Relaxed crystal structures

SrY2F8 (C2/m), relaxed in r2SCAN:
{"group": "C2/m", "cell": {"a": 6.893, "b": 10.24, "c": 4.205, "beta": 101.85}, "sites": [["Sr", "2a", 0, 0, 0], ["Y", "4h", 0, 0.3219, 0.5], ["F", "4g", 0, 0.2471, 0], ["F", "4i", 0.3793, 0, 0.2061], ["F", "8j", 0.1888, 0.1353, 0.5724]]}

RaSc2F8 (C2/m), relaxed in r2SCAN:
{"group": "C2/m", "cell": {"a": 6.626, "b": 10.263, "c": 4.143, "beta": 97.06}, "sites": [["Ra", "2a", 0, 0, 0], ["Sc", "4h", 0, 0.3279, 0.5], ["F", "4g", 0, 0.2744, 0], ["F", "4i", 0.4104, 0, 0.2412], ["F", "8j", 0.1897, 0.145, 0.5512]]}

RaY2F8 (C2/m), relaxed in r2SCAN:
{"group": "C2/m", "cell": {"a": 7.017, "b": 10.643, "c": 4.311, "beta": 98.87}, "sites": [["Ra", "2a", 0, 0, 0], ["Y", "4h", 0, 0.3248, 0.5], ["F", "4g", 0, 0.264, 0], ["F", "4i", 0.3969, 0, 0.2294], ["F", "8j", 0.1869, 0.1422, 0.5587]]}
